Relaxed structures from a DFT study of O2 on Te's site in free-standing monolayer 2H-MoTe2

They can include metastable forms and reference structures, such as a clean host or a free molecule. Learned potentials proposed many of the starting structures, and made any amorphous part.

A slab (Mo36O2Te71), relaxed in HSE06:
109
Lattice="21.0747 0 0 -10.5374 18.2512 0 0 0 20" pbc="T T F"
Te -0.004 1.957 7.994
Te 3.488 2.043 8.332
Te 17.579 2.043 8.332
Te -0.004 8.098 8.349
Te -8.792 17.228 8.331
Te 8.784 17.227 8.33
Te 7.01 2.027 8.408
Te 10.533 2.024 8.415
Te 14.057 2.027 8.407
Te -1.853 5.07 8.361
Te 1.846 5.07 8.362
Te 5.297 5.064 8.386
Te 8.788 5.061 8.409
Te 12.279 5.062 8.409
Te 15.77 5.064 8.387
Te -3.522 8.116 8.404
Te 3.514 8.116 8.402
Te 7.023 8.107 8.419
Te 10.534 8.106 8.417
Te 14.044 8.108 8.421
Te -1.76 11.141 8.416
Te 1.751 11.141 8.415
Te 8.777 11.147 8.409
Te 12.29 11.147 8.41
Te -5.278 11.153 8.406
Te 5.27 11.153 8.404
Te -7.031 14.19 8.39
Te -3.517 14.19 8.407
Te -0.005 14.191 8.404
Te 3.508 14.19 8.405
Te 7.023 14.19 8.388
Te 10.533 14.182 8.377
Te -5.275 17.235 8.378
Te -1.761 17.234 8.406
Te 1.752 17.234 8.406
Te 5.266 17.235 8.377
Mo -0.005 0.129 10.031
Mo 3.48 0.029 10.129
Mo 17.586 0.029 10.128
Mo -1.642 2.903 10.097
Mo 1.634 2.903 10.098
O -0.004 4.052 10.148
Mo 5.219 3.039 10.172
Mo 8.77 3.04 10.199
Mo 12.297 3.04 10.198
Mo 15.847 3.039 10.172
Mo -0.004 6.116 10.161
Mo 3.566 6.081 10.175
Mo 7.034 6.065 10.196
Mo 10.533 6.076 10.205
Mo 14.033 6.065 10.197
Mo 17.502 6.08 10.176
Mo -5.268 9.131 10.198
Mo -1.73 9.088 10.187
Mo 1.723 9.088 10.186
Mo 5.26 9.132 10.196
Mo 8.78 9.124 10.202
Mo 12.286 9.124 10.203
Mo -3.526 12.159 10.195
Mo -0.004 12.167 10.194
Mo 3.518 12.16 10.193
Mo 7.025 12.173 10.191
Mo 10.533 12.173 10.187
Mo 14.041 12.174 10.193
Mo -5.288 15.216 10.179
Mo -1.76 15.206 10.193
Mo 1.751 15.206 10.192
Mo 5.279 15.215 10.177
Mo 8.792 15.222 10.154
Mo 12.274 15.221 10.155
Mo -3.533 18.245 10.183
Mo -0.004 18.246 10.196
Mo 3.525 18.245 10.182
O -0.005 1.885 10.969
Te 3.399 2.023 11.945
Te 17.668 2.023 11.945
Te -8.859 17.322 11.891
Te -5.322 17.257 11.949
Te 5.314 17.256 11.948
Te 8.85 17.322 11.891
Te 6.981 2.023 11.964
Te 10.534 2.021 11.982
Te 14.086 2.022 11.964
Te -1.822 5.025 11.968
Te 1.815 5.025 11.967
Te 5.273 5.049 11.978
Te 15.794 5.048 11.979
Te 8.779 5.058 11.994
Te 12.288 5.058 11.994
Te -3.508 8.093 11.973
Te -0.003 8.069 12.006
Te 3.501 8.094 11.972
Te 7.017 8.104 11.98
Te 10.533 8.109 11.992
Te 14.049 8.104 11.981
Te -1.759 11.133 11.969
Te 1.752 11.133 11.968
Te -5.28 11.158 11.987
Te 5.272 11.158 11.985
Te 8.78 11.162 11.981
Te 12.286 11.162 11.982
Te -7.054 14.224 11.964
Te -3.531 14.2 11.971
Te -0.004 14.193 11.982
Te 3.522 14.2 11.97
Te 7.045 14.224 11.962
Te 10.533 14.22 11.957
Te -1.774 17.237 11.976
Te 1.766 17.237 11.975

A slab (Mo36O2Te71, charge -1, net moment 1 μB), relaxed in HSE06:
109
Lattice="21.0747 0 0 -10.5374 18.2512 0 0 0 20" pbc="T T F"
Te -0.069 1.916 7.966
Te 17.542 2.026 8.324
Te -1.865 5.067 8.347
Te -8.799 17.235 8.334
Te 8.757 17.203 8.33
Te 7.069 2.007 8.377
Te 10.554 2.016 8.424
Te 14.053 2.018 8.415
Te 3.519 2.06 8.39
Te 1.903 5.067 8.418
Te 5.325 5.072 8.419
Te 8.8 5.056 8.431
Te 12.286 5.059 8.416
Te 15.769 5.06 8.395
Te -3.513 8.116 8.411
Te 0.014 8.083 8.362
Te 7.027 8.122 8.44
Te 10.537 8.106 8.433
Te 14.048 8.107 8.429
Te 3.536 8.164 8.375
Te -1.75 11.134 8.422
Te 1.758 11.137 8.434
Te 12.295 11.149 8.418
Te -5.271 11.153 8.412
Te 5.278 11.171 8.416
Te 8.782 11.152 8.421
Te -7.025 14.197 8.402
Te -3.506 14.182 8.411
Te 0.004 14.184 8.411
Te 3.508 14.187 8.415
Te 7.018 14.187 8.396
Te 10.532 14.183 8.383
Te -5.258 17.234 8.377
Te -1.748 17.225 8.422
Te 1.756 17.224 8.412
Te 5.252 17.222 8.382
Mo -0.054 0.106 10.032
Mo 17.565 0.016 10.13
Mo 1.49 2.809 10.073
Mo 19.368 2.892 10.09
O -0.07 4.027 10.138
Mo -7.042 18.239 10.127
Mo 7.02 0 10.188
Mo 5.368 3.014 10.183
Mo 8.794 3.011 10.21
Mo 12.309 3.038 10.209
Mo 15.839 3.027 10.179
Mo -0.016 6.097 10.159
Mo 7.064 6.087 10.214
Mo 10.553 6.072 10.216
Mo 14.037 6.063 10.204
Mo 17.504 6.076 10.178
Mo 3.633 6.216 10.198
Mo -5.261 9.131 10.203
Mo -1.718 9.087 10.193
Mo 1.745 9.081 10.198
Mo 8.788 9.137 10.216
Mo 12.294 9.127 10.211
Mo 5.258 9.167 10.213
Mo -7.026 12.173 10.198
Mo -3.518 12.154 10.2
Mo -0.003 12.165 10.204
Mo 3.526 12.169 10.207
Mo 7.031 12.185 10.205
Mo 10.539 12.177 10.196
Mo -5.266 15.216 10.182
Mo -1.751 15.19 10.2
Mo 1.755 15.202 10.203
Mo 5.276 15.21 10.188
Mo 8.781 15.211 10.163
Mo 12.267 15.227 10.156
Mo 0.015 18.238 10.206
Mo 3.521 18.236 10.191
O -0.112 1.836 11.007
Te 3.412 2.043 11.874
Te 1.859 5.005 11.9
Te -8.868 17.33 11.885
Te 8.826 17.307 11.9
Te 7.04 1.998 12.013
Te 10.555 2.012 11.994
Te 14.086 2.015 11.974
Te 17.644 2.007 11.954
Te -1.834 5.012 11.972
Te 8.797 5.05 11.998
Te 15.798 5.045 11.98
Te 5.305 5.05 11.979
Te 12.299 5.056 12.006
Te 0.009 8.044 12.003
Te -3.5 8.09 11.974
Te 3.52 8.15 12.034
Te 7.023 8.121 11.991
Te 10.541 8.11 11.998
Te 14.057 8.104 11.986
Te -1.753 11.125 11.977
Te 1.754 11.131 11.973
Te -5.274 11.158 11.99
Te 5.281 11.18 12.003
Te 8.789 11.17 11.993
Te 12.294 11.166 11.988
Te -7.049 14.233 11.958
Te -3.523 14.193 11.978
Te 0.001 14.186 11.993
Te 3.522 14.201 11.985
Te 7.043 14.226 11.977
Te 10.536 14.224 11.963
Te -1.765 17.227 11.975
Te 1.771 17.228 11.99
Te 5.306 17.249 11.958
Te -5.312 17.257 11.954

A slab (Mo36O2Te71, charge -2), relaxed in HSE06:
109
Lattice="21.0747 0 0 -10.5374 18.2512 0 0 0 20" pbc="T T F"
Te -0.091 1.908 7.96
Te 17.526 2.021 8.335
Te -1.878 5.058 8.347
Te 8.731 17.197 8.338
Te 7.082 2.018 8.381
Te 10.563 2.012 8.429
Te 14.049 2.015 8.426
Te 3.542 2.102 8.419
Te 1.932 5.06 8.448
Te 5.351 5.092 8.403
Te 12.284 5.062 8.435
Te 15.764 5.061 8.406
Te -3.518 8.118 8.418
Te 0.01 8.075 8.362
Te 10.535 8.114 8.443
Te 14.044 8.113 8.444
Te 3.54 8.15 8.387
Te -1.755 11.135 8.428
Te 1.755 11.126 8.448
Te -5.276 11.16 8.422
Te 5.27 11.172 8.425
Te 8.777 11.159 8.44
Te 12.29 11.159 8.436
Te -7.03 14.209 8.413
Te -3.513 14.188 8.419
Te -0.002 14.181 8.418
Te 3.499 14.184 8.425
Te 7.005 14.186 8.408
Te 10.526 14.196 8.403
Te -5.265 17.245 8.38
Te -1.753 17.23 8.438
Te 1.752 17.22 8.422
Te 5.241 17.218 8.394
Te -8.821 17.254 8.353
Te 8.806 5.057 8.454
Te 7.025 8.131 8.464
Mo 20.973 0.115 10.044
Mo 1.451 2.791 10.04
Mo 3.495 0.001 10.125
Mo 17.545 0.012 10.144
Mo 19.356 2.879 10.096
O -0.087 4.028 10.12
Mo 7.009 0.017 10.192
Mo 8.81 2.992 10.219
Mo 12.308 3.031 10.221
Mo 15.825 3.029 10.19
Mo 5.418 3.08 10.185
Mo -0.019 6.093 10.154
Mo 7.059 6.088 10.229
Mo 10.556 6.089 10.23
Mo 14.038 6.068 10.215
Mo 17.502 6.079 10.183
Mo 3.695 6.205 10.208
Mo -5.263 9.138 10.212
Mo -1.722 9.087 10.196
Mo 1.744 9.059 10.203
Mo 8.795 9.142 10.23
Mo 12.289 9.132 10.225
Mo 5.236 9.178 10.225
Mo -7.025 12.185 10.209
Mo -3.521 12.158 10.208
Mo -0.01 12.163 10.209
Mo 3.522 12.168 10.217
Mo 7.017 12.188 10.219
Mo 10.534 12.188 10.211
Mo -5.269 15.226 10.189
Mo -1.754 15.186 10.207
Mo 1.746 15.197 10.212
Mo 5.263 15.207 10.2
Mo 8.761 15.211 10.177
Mo 12.268 15.236 10.171
Mo 0.02 18.24 10.215
Mo 3.514 18.233 10.203
O -0.167 1.829 11.019
Te 3.414 2.098 11.81
Te 1.87 4.996 11.875
Te 8.802 17.3 11.919
Te -8.881 17.36 11.88
Te 7.046 2.007 12.019
Te 10.561 2.005 12.01
Te 14.082 2.012 11.987
Te 17.631 2.008 11.963
Te -1.834 5.006 11.973
Te 8.803 5.046 12.001
Te 15.798 5.049 11.989
Te 5.324 5.06 12.013
Te 12.299 5.058 12.013
Te 0.004 8.028 12.004
Te -3.5 8.092 11.978
Te 3.517 8.134 12.04
Te 7.017 8.131 11.995
Te 10.54 8.117 12.017
Te 14.057 8.11 11.995
Te -1.757 11.122 11.982
Te 1.748 11.116 11.972
Te -5.275 11.164 11.999
Te 5.269 11.181 12.019
Te 8.783 11.177 12.003
Te 12.292 11.176 11.997
Te -7.049 14.246 11.969
Te -3.529 14.2 11.984
Te -0.006 14.181 12.001
Te 3.51 14.197 11.995
Te 7.029 14.226 11.992
Te 10.531 14.238 11.973
Te -1.774 17.232 11.973
Te 1.765 17.223 11.999
Te 5.293 17.245 11.972
Te -5.325 17.276 11.958

A slab (Mo36O2Te71, charge -2), relaxed in HSE06:
109
Lattice="21.0747 0 0 -10.5374 18.2512 0 0 0 20" pbc="T T F"
Te -0.004 1.966 7.98
Te 3.513 2.038 8.349
Te 17.553 2.039 8.349
Te -0.003 8.127 8.34
Te 7.011 2.025 8.438
Te 10.534 2.024 8.421
Te 14.056 2.025 8.436
Te -1.827 5.067 8.362
Te 1.821 5.063 8.361
Te 5.291 5.077 8.377
Te 8.784 5.063 8.429
Te 12.283 5.064 8.429
Te 15.777 5.077 8.379
Te -3.512 8.105 8.427
Te 3.503 8.102 8.43
Te 7.019 8.111 8.433
Te 10.534 8.112 8.426
Te 14.048 8.111 8.432
Te -5.269 11.152 8.409
Te -1.757 11.153 8.42
Te 1.75 11.154 8.419
Te 5.262 11.151 8.409
Te 8.772 11.154 8.426
Te 12.295 11.154 8.426
Te -7.023 14.194 8.404
Te -3.51 14.191 8.425
Te -0.003 14.193 8.406
Te 3.504 14.191 8.424
Te 7.016 14.194 8.404
Te 10.534 14.19 8.381
Te -5.243 17.225 8.364
Te -1.75 17.232 8.418
Te 1.744 17.232 8.418
Te 5.238 17.226 8.367
Te -8.773 17.253 8.391
Te 8.767 17.25 8.387
Mo 3.59 0.032 10.144
Mo 17.486 0.031 10.143
Mo -0.008 0.174 10.065
Mo -1.65 2.889 10.085
Mo 1.641 2.884 10.086
O -0.004 4.074 10.124
Mo 10.534 0 10.208
Mo 8.786 3.036 10.211
Mo 12.283 3.036 10.21
Mo 5.226 3.082 10.182
Mo 15.841 3.079 10.181
Mo 3.569 6.05 10.187
Mo 7.02 6.068 10.207
Mo 10.534 6.088 10.215
Mo 14.048 6.069 10.207
Mo 17.5 6.056 10.185
Mo -0.001 6.176 10.163
Mo -5.266 9.141 10.206
Mo -1.715 9.113 10.192
Mo 1.706 9.117 10.193
Mo 5.259 9.14 10.206
Mo 8.782 9.125 10.211
Mo 12.285 9.125 10.211
Mo -7.012 12.172 10.201
Mo -3.524 12.156 10.203
Mo -0.003 12.18 10.202
Mo 3.517 12.156 10.203
Mo 7.005 12.171 10.201
Mo 10.534 12.183 10.195
Mo -5.276 15.229 10.189
Mo -1.743 15.203 10.203
Mo 1.737 15.203 10.203
Mo 5.269 15.228 10.189
Mo 8.791 15.193 10.166
Mo 12.277 15.191 10.166
Mo -3.524 18.213 10.194
Mo 3.518 18.215 10.194
O -0.007 1.899 10.962
Te 3.411 2.031 11.938
Te 17.657 2.032 11.937
Te -8.832 17.328 11.873
Te 8.826 17.326 11.877
Te 6.98 2.021 11.956
Te 10.534 2.021 12.001
Te 14.088 2.022 11.957
Te -1.786 5.016 11.959
Te 1.779 5.013 11.96
Te 5.268 5.061 12.009
Te 8.775 5.061 11.996
Te 12.292 5.062 11.995
Te 15.801 5.061 12.006
Te -3.497 8.085 11.965
Te -0.003 8.093 12.02
Te 3.488 8.084 11.963
Te 7.013 8.109 11.987
Te 10.534 8.116 12.001
Te 14.055 8.109 11.986
Te -1.755 11.143 11.978
Te 1.749 11.144 11.979
Te -5.27 11.157 11.999
Te 5.263 11.156 11.999
Te 8.776 11.168 11.981
Te 12.292 11.169 11.981
Te -7.044 14.225 11.97
Te -3.523 14.199 11.973
Te -0.003 14.192 11.999
Te 3.517 14.199 11.973
Te 7.038 14.224 11.969
Te 10.534 14.222 11.973
Te -5.289 17.246 11.988
Te -1.764 17.233 11.987
Te 1.758 17.233 11.987
Te 5.285 17.247 11.985

A slab (Mo36O2Te71, charge +2), relaxed in rev-vdW-DF2:
109
Lattice="21.2289 0 0 -10.6145 18.3848 0 0 0 20" pbc="T T F"
Te -0.053 2.028 7.844
Te 17.641 2.041 8.134
Te -1.792 5.106 8.147
Te 14.127 2.042 8.213
Te 1.772 5.077 8.161
Te 5.354 5.11 8.245
Te 12.373 5.112 8.24
Te 15.893 5.114 8.198
Te -3.557 8.176 8.205
Te -0.011 8.163 8.198
Te 14.14 8.18 8.234
Te -1.783 11.233 8.24
Te 1.764 11.221 8.242
Te 8.842 17.349 8.192
Te 5.287 17.356 8.211
Te 7.103 2.027 8.295
Te 10.606 2.049 8.279
Te 8.852 5.107 8.284
Te 3.541 8.122 8.279
Te 7.088 8.185 8.255
Te 10.614 8.179 8.257
Te -5.326 11.242 8.253
Te 5.308 11.227 8.262
Te 8.847 11.246 8.257
Te 12.38 11.246 8.258
Te -7.092 14.323 8.266
Te -3.571 14.317 8.285
Te -0.019 14.297 8.262
Te 3.53 14.291 8.251
Te 7.087 14.305 8.256
Te 10.63 14.311 8.26
Te -1.798 17.366 8.3
Te 1.745 17.363 8.254
Te 3.566 2.132 8.414
Te -8.84 17.44 8.371
Te -5.379 17.427 8.373
Mo -1.693 2.963 9.862
Mo 1.401 2.997 9.927
Mo 14.154 0.013 10.039
Mo 17.703 0.025 9.982
Mo -0.11 0.211 9.956
Mo 15.926 3.06 10
Mo 0.001 6.077 9.971
Mo 14.149 6.132 10.04
Mo 17.69 6.108 9.992
Mo -1.781 9.16 10.027
Mo 1.738 9.16 10.043
Mo 15.918 9.178 10.045
Mo 5.309 15.334 10.049
Mo 10.608 0.002 10.088
Mo 5.442 3.148 10.135
Mo 8.849 3.067 10.108
Mo 12.403 3.075 10.06
Mo 3.54 6.019 10.062
Mo 10.629 6.138 10.075
Mo 7.08 6.158 10.082
Mo 5.315 9.176 10.071
Mo 8.849 9.204 10.074
Mo 12.387 9.199 10.064
Mo -3.55 12.244 10.064
Mo -0.008 12.237 10.057
Mo 3.53 12.243 10.062
Mo -7.089 12.275 10.077
Mo 7.081 12.265 10.071
Mo 10.611 12.268 10.072
Mo -5.352 15.319 10.113
Mo -1.783 15.314 10.091
Mo 1.764 15.318 10.065
Mo 12.377 15.318 10.101
Mo 8.868 15.362 10.061
Mo -3.551 18.38 10.143
Mo 3.542 0.08 10.294
O -0.18 2.056 10.864
O 2.299 1.77 11.232
Te -1.749 4.979 11.743
Te 17.775 2.072 11.77
Te 1.699 4.956 11.806
Te 15.94 5.094 11.823
Te -3.534 8.123 11.839
Te -0.024 8.094 11.826
Te 3.502 8.121 11.842
Te 5.336 17.397 11.833
Te 8.854 17.474 11.838
Te 10.662 2.052 11.892
Te 14.194 2.051 11.854
Te 8.867 5.14 11.894
Te 12.409 5.115 11.877
Te 5.333 5.195 11.932
Te 7.086 8.2 11.899
Te 10.625 8.185 11.885
Te 14.16 8.163 11.866
Te -5.314 11.213 11.87
Te -1.774 11.193 11.857
Te 1.757 11.201 11.865
Te 5.3 11.232 11.877
Te 8.843 11.248 11.889
Te 12.377 11.234 11.884
Te -7.108 14.286 11.929
Te -3.545 14.267 11.895
Te 0.006 14.274 11.879
Te 3.545 14.298 11.867
Te 7.083 14.332 11.867
Te 10.592 14.307 11.897
Te -1.743 17.336 11.919
Te -9.008 17.411 11.878
Te 1.792 17.365 11.874
Te 7.189 2.016 11.99
Te -5.284 17.283 11.986
Te 4.068 2.061 12.156

A slab (Mo36O2Te71, charge +1, net moment 1 μB), relaxed in rev-vdW-DF2:
109
Lattice="21.2289 0 0 -10.6145 18.3848 0 0 0 20" pbc="T T F"
Te 0 1.993 7.973
Te 3.522 2.063 8.315
Te 17.708 2.064 8.314
Te 0 8.159 8.316
Te -7.076 14.293 8.347
Te 7.077 14.293 8.347
Te 10.615 14.286 8.338
Te -8.844 17.35 8.282
Te -5.306 17.362 8.34
Te 5.306 17.362 8.34
Te 8.845 17.35 8.282
Te 7.07 2.047 8.373
Te 10.615 2.047 8.387
Te 14.159 2.047 8.374
Te -1.862 5.111 8.359
Te 1.863 5.111 8.36
Te 5.344 5.105 8.364
Te 8.856 5.106 8.379
Te 12.373 5.106 8.379
Te 15.885 5.106 8.363
Te -3.546 8.181 8.362
Te 3.547 8.181 8.362
Te 7.083 8.169 8.386
Te 10.615 8.167 8.387
Te 14.146 8.169 8.386
Te -5.316 11.235 8.368
Te -1.77 11.221 8.378
Te 1.771 11.221 8.377
Te 5.316 11.235 8.368
Te 8.848 11.228 8.368
Te 12.382 11.228 8.367
Te -3.537 14.294 8.361
Te 0 14.297 8.365
Te 3.538 14.294 8.361
Te -1.769 17.365 8.369
Te 1.77 17.365 8.369
Mo 0 0.107 10.008
Mo 3.507 0.024 10.115
Mo 17.723 0.025 10.115
Mo -1.649 2.904 10.112
Mo 1.648 2.903 10.113
Mo -8.857 15.341 10.134
Mo 8.857 15.342 10.134
Mo 7.059 -0.001 10.171
Mo 14.17 -0.001 10.171
Mo 5.274 3.06 10.173
Mo 8.834 3.069 10.193
Mo 12.395 3.069 10.193
Mo 15.957 3.061 10.173
O 0 4.085 10.198
Mo 7.09 6.117 10.193
Mo 10.615 6.123 10.2
Mo 14.139 6.116 10.192
Mo 0 6.179 10.164
Mo 3.61 6.152 10.177
Mo 17.619 6.151 10.177
Mo -5.303 9.198 10.185
Mo -1.745 9.152 10.177
Mo 1.745 9.152 10.176
Mo 5.304 9.198 10.185
Mo 8.847 9.197 10.193
Mo 12.382 9.198 10.193
Mo -3.549 12.253 10.177
Mo 0.001 12.254 10.177
Mo 3.549 12.253 10.177
Mo 7.087 12.265 10.175
Mo 10.615 12.261 10.171
Mo 14.143 12.264 10.175
Mo -5.318 15.324 10.159
Mo -1.773 15.317 10.175
Mo 1.773 15.318 10.175
Mo 5.32 15.324 10.159
Mo 0.001 18.382 10.184
O -0.002 1.892 10.966
Te -8.92 17.445 11.901
Te 8.921 17.445 11.901
Te 3.444 2.021 11.967
Te 7.046 2.033 11.987
Te 10.615 2.038 11.996
Te 14.183 2.034 11.987
Te 17.785 2.022 11.967
Te -1.846 5.078 11.958
Te 1.846 5.078 11.958
Te 5.322 5.085 12.006
Te 8.848 5.1 12.015
Te 12.381 5.1 12.015
Te 15.906 5.085 12.005
Te 0 8.148 12.027
Te -3.537 8.176 11.999
Te 3.538 8.177 11.999
Te 7.075 8.172 11.997
Te 10.615 8.175 12.006
Te 14.154 8.172 11.997
Te -5.317 11.246 11.992
Te -1.77 11.222 11.976
Te 1.771 11.222 11.976
Te 5.318 11.246 11.992
Te 8.851 11.25 11.994
Te 12.379 11.25 11.995
Te -7.101 14.33 11.968
Te -3.552 14.304 11.98
Te 0 14.298 11.986
Te 3.553 14.305 11.98
Te 7.102 14.33 11.968
Te 10.615 14.327 11.959
Te -5.355 17.375 11.956
Te -1.783 17.362 11.985
Te 1.783 17.362 11.986
Te 5.355 17.376 11.956

A slab (Mo36O2Te71), relaxed in rev-vdW-DF2:
109
Lattice="21.2289 0 0 -10.6145 18.3848 0 0 0 20" pbc="T T F"
Te -0.002 1.971 7.966
Te 3.521 2.06 8.317
Te 17.707 2.061 8.316
Te -1.866 5.113 8.341
Te 1.867 5.112 8.342
Te 0.001 8.159 8.34
Te -8.849 17.351 8.308
Te 8.848 17.352 8.31
Te 7.069 2.044 8.393
Te 10.616 2.042 8.405
Te 14.162 2.044 8.394
Te 5.34 5.105 8.376
Te 8.856 5.102 8.398
Te 12.375 5.102 8.399
Te 15.89 5.104 8.377
Te -3.544 8.178 8.39
Te 3.545 8.179 8.391
Te 7.081 8.17 8.408
Te 10.615 8.168 8.407
Te 14.149 8.17 8.407
Te -5.312 11.236 8.395
Te -1.768 11.225 8.402
Te 1.769 11.226 8.402
Te 5.312 11.237 8.395
Te 8.845 11.231 8.398
Te 12.384 11.231 8.397
Te -7.077 14.295 8.375
Te -3.537 14.295 8.392
Te 0.001 14.297 8.393
Te 3.538 14.296 8.393
Te 7.076 14.295 8.375
Te 10.614 14.288 8.364
Te -5.306 17.362 8.361
Te -1.768 17.363 8.393
Te 1.769 17.363 8.394
Te 5.307 17.363 8.363
Mo 0.001 0.128 10.03
Mo 3.51 0.027 10.13
Mo 17.719 0.03 10.132
Mo -1.646 2.927 10.102
Mo 1.644 2.926 10.102
Mo 5.267 3.061 10.181
Mo 8.838 3.064 10.21
Mo 12.393 3.064 10.21
Mo 15.963 3.061 10.183
O 0 4.085 10.16
Mo 3.593 6.13 10.187
Mo 7.09 6.116 10.209
Mo 10.615 6.123 10.217
Mo 14.141 6.116 10.209
Mo 17.638 6.129 10.187
Mo 0.001 6.158 10.169
Mo -5.304 9.198 10.208
Mo -1.742 9.159 10.197
Mo 1.742 9.16 10.197
Mo 5.306 9.198 10.209
Mo 8.848 9.194 10.215
Mo 12.382 9.194 10.214
Mo -7.081 12.266 10.202
Mo -3.546 12.251 10.204
Mo 0 12.256 10.204
Mo 3.546 12.252 10.205
Mo 7.081 12.267 10.203
Mo 10.615 12.265 10.198
Mo -5.32 15.328 10.185
Mo -1.77 15.319 10.202
Mo 1.77 15.32 10.203
Mo 5.322 15.329 10.187
Mo 8.858 15.336 10.163
Mo 12.37 15.338 10.162
Mo -3.554 18.382 10.191
Mo 0 18.381 10.207
Mo 3.555 18.381 10.192
O -0.002 1.896 10.988
Te -8.919 17.453 11.918
Te 8.92 17.453 11.917
Te 3.425 2.04 11.968
Te 7.038 2.038 11.998
Te 10.615 2.038 12.016
Te 14.192 2.038 12
Te 17.805 2.041 11.972
Te -1.831 5.067 12.005
Te 1.833 5.067 12.006
Te 5.315 5.087 12.01
Te 8.847 5.098 12.028
Te 12.383 5.098 12.028
Te 15.915 5.087 12.011
Te 0 8.129 12.034
Te -3.53 8.156 12.007
Te 3.531 8.158 12.007
Te 7.074 8.167 12.017
Te 10.615 8.172 12.026
Te 14.156 8.167 12.017
Te -5.314 11.242 12.017
Te -1.768 11.217 12.003
Te 1.769 11.218 12.003
Te 5.314 11.243 12.018
Te 8.849 11.248 12.015
Te 12.381 11.248 12.015
Te -7.101 14.332 11.994
Te -3.552 14.307 12.003
Te 0 14.299 12.014
Te 3.553 14.308 12.004
Te 7.101 14.332 11.996
Te 10.615 14.329 11.988
Te -5.358 17.386 11.977
Te -1.784 17.365 12.008
Te 1.784 17.366 12.009
Te 5.359 17.386 11.979

A slab (Mo36O2Te71, charge -1, net moment 1 μB), relaxed in rev-vdW-DF2:
109
Lattice="21.2289 0 0 -10.6145 18.3848 0 0 0 20" pbc="T T F"
Te -0.004 1.972 7.96
Te 3.526 2.056 8.325
Te 17.696 2.057 8.325
Te -1.86 5.107 8.345
Te 1.85 5.105 8.342
Te -0.005 8.166 8.335
Te -8.848 17.361 8.333
Te 8.842 17.361 8.333
Te 7.064 2.039 8.401
Te 10.611 2.037 8.401
Te 14.158 2.04 8.4
Te 5.33 5.104 8.372
Te 8.848 5.098 8.401
Te 12.372 5.099 8.401
Te 15.89 5.106 8.372
Te -3.543 8.17 8.397
Te 3.534 8.167 8.398
Te 7.073 8.167 8.407
Te 10.61 8.167 8.405
Te 14.148 8.169 8.407
Te -5.312 11.233 8.392
Te -1.772 11.226 8.4
Te 1.763 11.225 8.399
Te 5.304 11.231 8.391
Te 8.839 11.232 8.398
Te 12.382 11.232 8.398
Te -7.077 14.296 8.379
Te -3.538 14.293 8.394
Te -0.004 14.293 8.388
Te 3.531 14.292 8.393
Te 7.071 14.295 8.378
Te 10.611 14.29 8.361
Te -5.301 17.356 8.355
Te -1.77 17.358 8.394
Te 1.763 17.358 8.393
Te 5.295 17.357 8.355
Mo -0.003 0.143 10.048
Mo 3.546 0.027 10.138
Mo 17.676 0.028 10.136
Mo -1.654 2.918 10.101
Mo 1.648 2.918 10.101
Mo 5.267 3.071 10.185
Mo 8.84 3.057 10.209
Mo 12.382 3.058 10.209
Mo 15.954 3.073 10.184
O -0.004 4.092 10.152
Mo 3.587 6.115 10.191
Mo 7.079 6.114 10.208
Mo 10.61 6.123 10.214
Mo 14.141 6.115 10.208
Mo 17.63 6.12 10.191
Mo -0.004 6.183 10.172
Mo -5.306 9.2 10.207
Mo -1.741 9.167 10.197
Mo 1.731 9.167 10.197
Mo 5.298 9.198 10.207
Mo 8.843 9.192 10.211
Mo 12.377 9.193 10.211
Mo -3.549 12.248 10.203
Mo 3.541 12.247 10.202
Mo -7.076 12.263 10.201
Mo -0.003 12.258 10.202
Mo 7.069 12.262 10.2
Mo 10.61 12.266 10.195
Mo -5.317 15.33 10.187
Mo -1.767 15.314 10.201
Mo 1.76 15.314 10.2
Mo 5.31 15.33 10.185
Mo 8.855 15.322 10.164
Mo 12.367 15.322 10.165
Mo -3.556 18.366 10.192
Mo -0.003 18.379 10.205
Mo 3.549 18.366 10.191
O -0.004 1.901 10.984
Te -8.915 17.45 11.913
Te 8.908 17.45 11.912
Te 3.429 2.04 11.968
Te 7.036 2.033 11.993
Te 10.611 2.033 12.017
Te 14.186 2.034 11.992
Te 17.792 2.04 11.967
Te -1.823 5.061 12.002
Te 1.813 5.059 12.004
Te 5.309 5.088 12.018
Te 8.841 5.095 12.022
Te 12.379 5.096 12.022
Te 15.911 5.089 12.018
Te -0.005 8.139 12.04
Te 3.522 8.15 12.001
Te -3.531 8.152 12.003
Te 7.067 8.166 12.013
Te 10.61 8.171 12.021
Te 14.153 8.167 12.013
Te -5.314 11.24 12.018
Te -1.771 11.22 12.003
Te 1.764 11.219 12.002
Te 5.307 11.238 12.017
Te 8.843 11.247 12.008
Te 12.378 11.248 12.009
Te -7.1 14.329 11.993
Te -3.552 14.303 12
Te -0.003 14.295 12.015
Te 3.545 14.302 11.999
Te 7.092 14.328 11.991
Te 10.611 14.326 11.99
Te -5.35 17.378 11.99
Te -1.784 17.36 12.007
Te 1.778 17.36 12.006
Te 5.344 17.378 11.988
